Tetragonal Hf2GeSb3 from first principles

Hf2GeSb3 was built from Hf2SnSb3 (P-4m2; itself a constructed crystal) by replacing Sn by Ge.

Structure relaxed by r2SCAN in our DFT code. Relaxed separately: the hybrid HSE06 (our DFT code).

Computing times, on virtual CPUs of a shared AMD EPYC server
Method | k-points | One run
r2SCAN (our DFT code) | 10×10×5 | 76 s on 1 CPU
r2SCAN+SOC (our DFT code) | 10×10×5 | 1.8 min on 2 CPUs
mBEEF (VASP) | 10×10×5 | not given
HSE06 (our DFT code) | 8×8×4 | 74 s on 6 CPUs
One run is the wall time to compute the 6-atom cell from scratch, at fixed geometry with those k-points, plus any analysis of its bands, orbitals and charges, which differs between methods.

The plasma energy is the unscreened one, from the bands' slopes on the Fermi surface, which was sampled on a fine grid of its own, and not on the k-mesh. It is not the plasmon's energy, which is shifted by transitions between bands. Among metals that have been measured, Drude fits to optical data mostly come within 10% of such values for simple and noble metals. They are up to about 40% lower for transition metals and their compounds, and lower still for strongly correlated ones. The mean over directions is a root mean square, and can be far from the value in any one direction: here the values in the basal plane and along c differ by a factor of up to 2.1. Spin-orbit coupling can matter with Hf: in tests on metals with 5d elements, it lowered the plasma energy by 5% typically and 17% at most. The resistivity is only the part that phonons cause in a perfect, ordered crystal, by the Boltzmann equation with harmonic phonons and no thermal expansion. In tests, half of 74 compounds measured 1.1 to 2 times r2SCAN's value, or 1.2 to 2.1 times PBEsol's, in part from their defects. A quarter measured more, carbides often several times as much, and a few about a third less than was computed. Spin-orbit coupling is left out, and can matter with Hf: in tests with Ta, W, Re, Ir and Pt, leaving it out put the resistivity 4 to 36% low. The mean over directions is the inverse of the mean conductivity, and is near a polycrystal's value. HSE06 tends to make a metal's bands too wide and its moments too large, so a GGA is often nearer to measurement.

The crystal is tetragonal (P-4m2). Its primitive cell in JSON:
{"lattice_angstrom": [[3.942, 0.0, 0.0], [0.0, 3.942, 0.0], [0.0, 0.0, 8.6035]], "species": ["Ge", "Sb", "Sb", "Sb", "Hf", "Hf"], "fractional": [[0.0, 0.0, 0.0], [0.5, 0.5, 0.0], [0.0, 0.5, 0.6151], [0.5, 0.0, 0.3849], [0.0, 0.5, 0.258], [0.5, 0.0, 0.742]]}

Property | r2SCAN | HSE06
Formation energy (eV/atom) | −0.489 | −0.540
Volume per atom (Å³) | 22.28 | 22.11
Resistivity from phonons at 300 K (mean over directions), in μΩ cm | 40.5 | n/a
Drude plasma energy (mean over directions), in eV | 3.57 | n/a

It has no band gap in r2SCAN, and the states at the Fermi level are mainly Hf d and Sb p. It has none in HSE06 either.

At 0 K, r2SCAN finds no imaginary vibration in a supercell of 108 atoms.